Relaxed structures: amorphous In57Ga33Sn10 oxide

A learned potential made each cell by melting and quenching, and DFT then relaxed it at 0 K.

A cell of the glass, with its volume free (Ga13In23O62Sn4), relaxed in r2SCAN+rVV10:
102
Lattice="10.8301 0 0 0 10.8301 0 0 0 10.8301" pbc="T T T"
O 6.634 0.555 0.182
O 0.979 3.342 0.177
Ga 3.2 7.511 0.412
O 3.891 0.316 0.512
In 8.313 10.011 0.485
O 6.628 6.223 0.588
O 6.445 3.117 0.737
O 3.584 3.333 0.788
In 5.119 4.816 0.8
In 0.161 7.203 0.797
In 8.462 5.418 0.914
O 1.109 0.757 0.968
O 1.983 8.742 1.129
Sn 10.42 2.117 1.237
O 8.983 7.374 1.327
O 10.27 9.545 1.272
In 4.832 1.813 1.599
In 2.028 4.659 1.556
O 9.144 3.662 1.818
O 3.765 6.359 1.797
O 8.888 0.957 1.864
O 0.528 5.845 2.362
In 2.606 10.288 2.459
O 7.806 9.42 2.579
In 7.556 2.603 2.665
O 0.567 3.03 2.766
O 4.446 9.132 2.859
Ga 9.64 10.053 2.993
O 3.299 1.334 3.095
O 5.915 4.111 3.098
Ga 8.426 7.571 3.134
O 8.224 5.632 3.203
O 5.98 1.326 3.274
Ga 3.891 7.438 3.34
O 2.998 4.09 3.479
Ga 2.045 2.51 3.707
In 10.081 4.592 3.665
In 6.194 9.937 3.911
O 10.35 0.53 4.038
O 9.911 8.398 3.961
Ga 6.491 5.605 4.211
O 1.686 9.943 4.293
O 7.053 7.509 4.461
O 4.743 6.375 4.575
O 2.469 7.341 4.617
In 5.069 2.875 4.707
O 8.561 2.982 4.658
O 7.692 0.096 5.036
Ga 9.068 1.259 5.154
In 2.707 5.284 5.158
In 0.702 8.23 5.239
O 1.297 2.139 5.298
O 0.58 4.944 5.251
Ga 0.836 0.332 5.48
O 6.146 4.506 5.753
O 5.4 9.471 5.806
O 8.734 5.594 5.946
O 3.599 3.522 6.144
O 5.668 1.649 6.307
In 4.304 7.799 6.37
In 7.658 7.265 6.537
O 10.166 1.116 6.609
In 7.787 3.693 6.72
Ga 10.407 5.333 6.773
O 0.606 9.714 6.765
O 2.719 0.647 6.893
In 6.859 10.645 6.952
O 3.288 5.98 7.073
O 0.118 7.113 7.119
O 8.333 9.14 7.078
In 1.845 2.797 7.176
Ga 4.328 1.329 7.497
O 5.835 6.971 7.546
O 9.589 3.874 7.705
In 4.767 4.612 7.792
O 2.942 8.421 7.826
Ga 2.102 10.016 7.836
O 7.954 1.314 8.073
O 1.123 4.713 8.094
Ga 9.806 1.089 8.433
O 6.569 3.745 8.446
O 5.232 10.824 8.44
In 1.842 6.728 8.51
In 9.67 8.453 8.47
O 0.656 2.055 8.748
O 3.576 2.607 8.675
O 8.213 6.868 8.723
Sn 10.624 3.886 9.435
O 2.003 10.604 9.545
Sn 6.339 7.041 9.554
O 9.808 10.422 9.601
O 4.797 5.611 9.669
O 0.46 8.213 9.745
In 7.197 2.272 9.788
O 6.97 8.964 10.044
O 9.345 2.395 10.2
In 2.395 1.773 10.282
O 4.55 8.237 10.274
Sn 5.26 10.098 10.268
O 10.043 5.495 10.408
O 2.026 6.223 10.602
Ga 0.681 9.963 10.698

A cell of the glass, with its volume free (Ga13In23O62Sn4), relaxed in r2SCAN+rVV10:
102
Lattice="10.8956 0 0 0 10.8956 0 0 0 10.8956" pbc="T T T"
Ga 3.683 10.758 0.105
In 2.047 4.185 0.408
Sn 10.365 6.676 0.52
O 6.513 8.079 0.523
O 5.471 10.631 0.53
O 3.435 8.952 0.557
In 7.001 1.138 0.69
O 4.084 3.593 0.682
O 8.486 2.734 1.005
O 3.068 6.002 0.975
O 0.238 4.944 1.221
O 8.646 5.834 1.179
O 0.147 0.294 1.28
O 2.908 0.936 1.351
Ga 5.175 9.005 1.509
Ga 7.164 6.796 1.661
In 9.794 9.634 1.788
O 6.243 5.21 1.931
O 7.932 10.493 1.889
In 2.218 7.74 1.984
O 10.887 7.85 2.246
O 1.583 3.009 2.255
Ga 4.463 5.599 2.278
Ga 1.358 1.174 2.36
In 3.98 2.446 2.455
O 4.451 7.482 2.475
O 6.133 2.093 2.659
In 7.65 3.735 2.706
Ga 0.367 4.278 3.064
O 7.507 7.726 3.211
O 5.548 9.785 3.277
O 4.023 4.274 3.543
O 1.34 6.013 3.522
Ga 7.465 9.628 3.491
O 2.562 9.04 3.581
O 9.549 3.75 3.677
O 9.463 9.422 3.867
O 3.585 0.984 4.026
O 0.811 0.817 4.105
In 10.779 7.656 4.411
In 4.536 8.335 4.507
In 5.621 0.992 4.556
O 7.169 4.422 4.646
O 5.197 6.363 4.572
O 1.118 3.78 4.81
O 7.505 0.051 4.875
Sn 2.323 10.523 4.934
In 7.224 6.733 5.104
Ga 1.97 5.37 5.177
Sn 5.166 4.537 5.345
In 9.848 10.78 5.352
O 9.179 7.006 5.555
O 0.654 9.419 5.614
Ga 1.034 2.27 5.811
O 5.162 2.661 5.843
In 8.752 3.49 5.789
O 6.295 8.496 5.871
O 1.126 6.748 6.049
O 3.295 9.063 6.121
O 10.139 1.803 6.21
O 3.41 5.064 6.309
O 5.274 0.134 6.518
O 2.06 0.867 6.523
Ga 6.998 10.028 6.643
O 6.396 5.483 6.841
Ga 1.453 8.307 6.96
O 7.604 2.2 7.086
O 9.715 4.728 7.104
O 8.819 10.193 7.101
O 1.512 3.233 7.445
In 9.4 6.717 7.627
In 5.672 1.805 7.808
In 4.338 9.609 7.936
Ga 3.03 4.391 8.004
O 10.744 8.169 7.985
In 8.972 1.077 8.18
O 6.427 10.168 8.498
In 2.045 1.48 8.611
O 3.948 2.856 8.611
Sn 6.038 6.366 8.564
O 7.708 7.466 8.615
O 2.325 8.707 8.565
In 0.086 4.169 8.666
O 4.818 7.869 8.983
O 0.212 0.368 9.101
O 4.323 5.338 9.091
O 3.539 0.208 9.222
O 1.844 5.255 9.248
O 9.442 2.859 9.305
In 0.408 9.255 9.596
O 9.845 5.707 9.665
O 6.249 2.265 9.886
O 6.584 4.998 9.949
In 3.044 7.081 9.882
In 7.584 9.189 9.924
Ga 5.094 3.734 10.042
O 8.517 0.301 10.17
O 1.115 2.689 10.178
In 8.39 4.299 10.461
In 10.244 1.597 10.796
O 1.168 7.664 10.833
O 9.531 8.574 10.815

A cell of the glass, with its volume free (Ga13In21O59Sn4), relaxed in r2SCAN+rVV10:
97
Lattice="10.8379 0 0 0 10.8379 0 0 0 10.8379" pbc="T T T"
Ga 5.868 0.622 0.058
Sn 4.756 6.856 0.084
In 7.905 2.798 0.327
O 8.793 6.846 0.314
O 0.595 7.682 0.261
O 10.336 10.524 0.324
O 0.193 3.019 0.399
O 6.362 8.227 0.397
Sn 2.109 4.213 0.522
Ga 9.87 8.609 0.538
O 7.739 0.659 0.842
Ga 3.502 10.129 0.849
O 3.506 8.31 0.905
Sn 0.708 1.204 1.01
In 9.827 5.19 1.167
O 3.45 5.607 1.165
Ga 7.514 7.358 1.647
O 5.039 10.818 1.602
O 2.425 2.635 1.738
O 2.009 10.714 1.716
O 0.921 5.336 1.825
O 5.99 6.296 1.848
In 1.969 7.243 1.887
O 8.605 3.675 2.036
O 8.709 8.839 2.098
In 8.595 0.063 2.807
O 10.524 1.042 2.765
O 0.65 8.436 2.94
O 8.602 6.272 2.96
Ga 2.91 2.99 3.49
In 5.088 5.817 3.545
Ga 8.16 4.513 3.602
In 5.112 0.048 3.684
In 0.991 10.351 3.713
O 3.222 7.072 3.816
O 7.029 0.759 3.989
In 9.829 7.738 3.992
O 3.889 1.648 4.207
O 3.735 4.485 4.188
O 5.593 8.893 4.239
O 6.509 4.115 4.292
O 9.755 9.885 4.451
O 2.964 10.002 4.493
O 1.474 3.502 4.562
O 9.387 4.233 4.888
In 2.038 5.565 4.878
Ga 3.868 8.454 4.861
O 0.264 6.48 5.1
In 10.641 2.629 5.32
O 5.949 6.426 5.398
O 0.842 0.752 5.502
In 2.956 0.904 5.937
O 8.909 1.662 5.913
O 8.83 7.565 5.863
In 6.806 8.267 5.936
Ga 9.49 10.782 6.042
In 6.863 1.171 6.155
Sn 6.306 4.613 6.252
O 4.998 0.211 6.376
In 9.777 5.566 6.454
O 7.746 10.062 6.554
O 4.281 8.256 6.657
O 2.347 6.062 6.953
O 6.127 2.839 7.219
O 0.191 3.714 7.245
O 7.92 4.977 7.341
O 3.056 2.402 7.447
O 4.757 5.08 7.525
Ga 4.003 6.807 7.804
In 9.439 8.477 7.795
O 10.056 10.588 7.8
O 2.639 10.719 7.829
In 2.277 4.236 7.874
O 7.385 7.734 8.106
In 4.59 9.952 8.103
O 0.767 8.627 8.277
O 9.987 6.483 8.374
Ga 0.928 10.418 8.471
Ga 2.914 1.515 9.113
In 5.288 3.715 9.089
O 4.954 8.157 9.109
In 10.384 3.18 9.16
In 7.986 5.967 9.226
In 1.114 6.875 9.243
O 6.467 10.591 9.321
O 8.857 1.815 9.473
O 3.2 6.417 9.462
Ga 6.809 8.765 9.546
O 1.09 4.772 9.633
O 1.162 1.102 9.654
O 3.282 3.285 9.834
O 8.746 9.134 9.836
O 6.032 5.484 9.999
Ga 8.822 0.13 10.095
O 3.972 0.268 10.087
O 8.94 4.369 10.19
O 5.962 2.461 10.59

A cell of the glass, with its volume free (Ga13In23O62Sn4), relaxed in r2SCAN+rVV10:
102
Lattice="10.8433 0 0 0 10.8433 0 0 0 10.8433" pbc="T T T"
Ga 3.327 1.136 0.143
O 7.979 0.569 0.196
In 6.127 5.219 0.164
In 2.877 4.312 0.27
In 3.781 7.921 0.38
O 9.787 3.48 0.574
O 1.234 5.491 0.645
O 9.549 6.331 0.579
Ga 6.207 10.423 0.644
O 6.684 7.125 0.831
O 1.809 8.702 0.93
In 7.841 2.414 1.01
O 1.932 2.597 1.03
O 0.112 0.41 1.183
O 4.933 9.234 1.548
O 7.246 4.279 1.558
Ga 9.277 10.434 1.698
O 3.456 0.805 1.942
O 6.128 1.38 1.88
O 4.388 4.25 1.872
In 1.051 7.045 2.031
O 3.179 6.843 2.059
O 7.394 9.776 2.089
In 9.211 4.851 2.222
O 8.636 1.135 2.786
In 1.5 1.447 2.772
In 6.972 7.806 2.765
O 9.905 9.206 2.928
In 4.621 2.405 2.999
Ga 4.075 5.675 3.073
In 3.654 9.876 3.106
Ga 6.873 0.306 3.338
O 0.113 5.38 3.316
O 8.343 6.374 3.458
O 0.061 2.516 3.824
O 5.639 6.387 3.774
O 1.774 10.515 3.779
O 2.835 2.704 4.032
O 8.468 3.666 3.96
O 0.999 7.733 3.995
O 5.055 0.393 4.107
In 1.31 4.06 4.483
O 3.741 8.351 4.474
Sn 0.208 9.542 4.537
Sn 9.16 1.938 4.647
O 3.007 5.487 4.631
O 6.703 8.782 4.613
O 5.599 3.371 4.686
In 7.036 4.969 4.707
In 9.926 6.521 4.85
O 7.456 0.652 5.131
O 10.135 0.288 5.408
Ga 2.274 7.467 5.415
Sn 5.276 7.704 5.602
O 9.627 8.406 5.718
In 4.18 4.25 5.967
In 5.434 0.903 6.084
O 8.453 5.622 6.152
O 0.802 6.38 6.182
In 7.949 9.594 6.212
O 1.337 9.022 6.267
O 5.662 5.79 6.364
O 1.289 3.657 6.535
O 9.168 2.302 6.758
O 3.593 7.462 6.811
O 4.45 2.451 7.153
O 6.326 8.557 7.179
Ga 10.342 0.834 7.264
O 1.332 0.92 7.434
O 4.262 10.505 7.386
Ga 1.391 5.222 7.525
In 10.681 8.017 7.659
O 3.233 4.848 7.812
O 9.292 10.133 7.802
O 6.657 0.484 7.889
Ga 8.047 5.889 7.906
In 2.393 9.945 7.879
In 2.417 2.583 8.03
In 4.589 6.456 8.38
Ga 8.67 2.857 8.495
O 8.858 7.43 8.505
Ga 5.564 9.668 8.552
O 9.203 4.598 8.739
O 0.627 6.287 8.796
In 5.537 1.927 8.989
O 6.563 5.883 9.026
O 0.956 9.068 9.029
O 9.742 1.431 9.154
O 4.275 8.432 9.28
O 1.077 3.625 9.406
Ga 8.583 10.576 9.486
O 7.163 2.983 9.636
O 3.747 2.681 9.879
O 6.988 9.428 9.876
O 1.92 0.413 10.043
Sn 10.6 5.108 10.175
O 4.947 0.315 10.257
O 4.19 5.834 10.409
In 8.259 7.739 10.462
In 0.343 2.003 10.637
Ga 0.766 9.804 10.74
O 9.623 9.429 10.763

A cell of the glass, with its volume free (Ga13In23O62Sn4), relaxed in r2SCAN+rVV10:
102
Lattice="11.073 0 0 0 11.073 0 0 0 11.073" pbc="T T T"
In 3.762 0.781 0.15
O 5.211 5.97 0.153
Ga 10.322 5.206 0.489
In 10.172 8.39 0.649
In 7.095 10.363 0.574
Ga 2.15 9.142 0.669
O 8.007 1.182 0.845
O 8.996 3.941 0.79
O 0.829 4.329 0.777
O 2.592 2.295 1.035
O 2.71 7.348 1.031
O 7.472 6.348 1.281
O 5.369 0.297 1.405
O 5.561 3.61 1.875
Ga 5.814 5.486 1.927
O 6.16 8.89 1.918
O 2.72 10.434 1.961
In 0.782 2.546 2.066
O 10.127 6.165 2.066
O 0.798 8.498 2.249
In 6.543 1.802 2.333
O 9.251 8.606 2.542
O 4.014 5.497 2.686
O 11.042 0.801 2.803
Sn 7.481 7.748 2.834
In 4.584 9.996 2.827
Ga 2.746 6.849 2.863
In 8.774 4.8 2.979
Sn 4.051 3.553 3.34
O 7.599 0.321 3.376
In 1.161 10.31 3.426
O 10.498 3.518 3.487
O 7.841 3.019 3.643
O 2.11 3.37 3.649
O 6.882 5.896 3.575
Sn 10.692 7.454 3.615
O 4.655 1.656 3.661
O 3.681 8.185 3.74
In 9.384 1.464 3.846
O 1.274 6.203 3.844
Ga 0.787 4.468 4.397
O 9.466 6.197 4.664
O 7.618 8.469 4.701
O 0.128 8.979 4.811
O 5.252 10.046 4.874
O 5.014 4.078 5.043
O 2.421 10.648 5.057
In 7.416 10.469 5.212
Ga 4.521 8.359 5.401
O 9.378 0.28 5.503
In 4.181 0.763 5.546
In 6.919 3.186 5.511
In 7.83 6.828 5.963
O 5.667 7.082 6.022
O 0.768 4.174 6.167
O 5.991 1.585 6.37
O 3.21 5.751 6.367
In 1.362 9.342 6.401
Ga 5.127 5.361 6.468
O 2.816 1.914 6.658
O 8.751 2.931 6.664
O 7.092 4.964 6.704
O 3.388 8.557 6.864
In 2.726 3.875 7.154
O 7.363 10.65 7.279
O 0.918 7.439 7.387
In 9.119 0.947 7.464
Ga 10.843 3.461 7.545
Ga 2.676 6.975 7.601
O 8.797 7.638 7.644
O 4.278 10.969 7.816
O 4.698 4.203 7.902
Ga 2.597 0.692 8.001
O 10.987 1.711 7.985
O 1.366 10.422 8.099
Ga 8.042 4.024 8.181
In 6.059 0.998 8.435
O 9.759 4.72 8.389
In 10.432 6.656 8.387
O 1.272 4.066 8.684
In 7.905 9.251 8.735
O 6.206 7.891 8.832
In 4.527 9.137 8.955
O 8.039 2.303 9.148
O 9.419 10.666 9.077
O 3.318 7.267 9.281
O 7.121 4.88 9.57
In 0.208 0.228 9.674
O 2.231 1.356 9.69
O 6.263 10.423 9.75
In 5.249 4.023 9.933
O 5.061 1.99 10.001
Sn 1.697 3.197 10.43
O 3.255 4.482 10.442
In 7.004 6.808 10.384
O 10.399 6.688 10.458
O 3.458 9.857 10.582
Ga 8.951 2.35 10.847
Ga 3.42 6.266 10.811
O 10.853 1.983 10.895
O 8.24 8.682 10.852
O 0.55 9.631 10.923

A cell of the glass, with its volume free (Ga13In23O62Sn4), relaxed in r2SCAN+rVV10:
102
Lattice="10.9538 0 0 0 10.9538 0 0 0 10.9538" pbc="T T T"
O 10.48 3.035 0.087
O 1.029 0.476 0.248
Ga 3.624 5.186 0.228
O 3.793 10.194 0.241
O 7.123 0.263 0.295
O 7.238 5.067 0.32
O 5.206 2.267 0.526
In 0.827 7.061 0.539
In 1.42 2.4 0.995
Ga 6.356 3.577 1.152
O 7.957 8.453 1.229
O 9.45 0.093 1.272
O 8.112 2.764 1.317
O 4.983 7.987 1.324
O 10.215 6.002 1.353
O 2.533 6.263 1.438
O 4.986 4.948 1.586
In 6.566 6.734 1.575
In 9.671 4.086 1.897
In 0.368 10.464 1.939
O 2.815 1.546 2.22
O 0.453 8.452 2.157
In 4.825 1.347 2.38
In 7.718 10.572 2.416
In 9.463 7.638 2.6
O 0.74 3.5 2.692
In 3.434 7.662 2.714
O 5.714 10.529 2.904
O 6.075 2.97 3.014
O 7.892 6.375 3.086
O 0.438 0.726 3.543
In 4.989 4.679 3.806
O 8.826 9.382 3.822
O 9.141 3.915 3.885
O 4.884 6.722 3.934
O 8.13 1.099 3.994
In 1.068 5.058 3.962
In 2.119 2.011 4.079
Ga 7.608 2.855 4.2
O 3.428 9.157 4.199
O 10.378 6.424 4.276
O 3.111 3.986 4.439
O 2.146 6.775 4.398
O 4.286 1.261 4.541
Ga 4.806 10.336 4.565
Ga 8.585 5.64 4.734
O 6.857 4.621 4.756
In 9.879 0.453 4.974
In 0.556 7.793 5.402
Ga 7.884 9.035 5.429
In 3.91 7.438 5.638
O 6.11 9.477 5.609
O 0.103 9.783 5.753
O 1.434 1.491 5.927
O 8.373 7.349 5.875
O 1.03 4.289 5.97
O 6.835 2.493 6.298
Ga 2.932 4.373 6.331
O 4.943 4.788 6.505
O 8.722 4.861 6.51
In 1.983 10.508 6.462
O 4.026 10.662 6.531
In 4.877 1.667 6.615
O 9.772 1.88 6.598
Ga 6.867 4.392 6.616
O 2.285 8.387 6.627
O 8.583 10.371 6.593
Ga 0.402 2.758 6.853
O 3.353 2.851 7.29
O 5.232 7.446 7.265
O 2.891 5.952 7.456
O 0.022 7.491 7.461
In 8.04 1.277 7.667
In 9.066 6.536 7.739
In 5.346 9.482 7.682
In 10.138 9.652 7.93
O 6.017 0.608 8.178
Sn 4.819 5.773 8.335
O 0.993 10.646 8.293
O 6.84 5.277 8.362
Sn 1.854 7.48 8.461
O 1.022 3.144 8.565
O 8.834 8.297 8.872
O 3.387 8.973 8.911
Ga 2.931 2.987 9.132
O 9.066 0.142 9.307
O 9.561 5.123 9.277
O 3.322 1.19 9.444
O 7.94 2.625 9.402
O 4.363 4.21 9.546
Ga 0.248 4.354 9.729
Ga 7.902 4.456 9.671
O 1.182 5.992 9.708
O 5.976 9.197 9.667
Sn 2.205 10.458 9.9
O 4.128 6.697 10.041
O 1.138 8.625 10.11
In 5.279 0.615 10.21
In 7.95 9.42 10.338
Ga 4.474 8.515 10.563
O 2.236 3.851 10.784
Sn 8.855 1.497 10.871
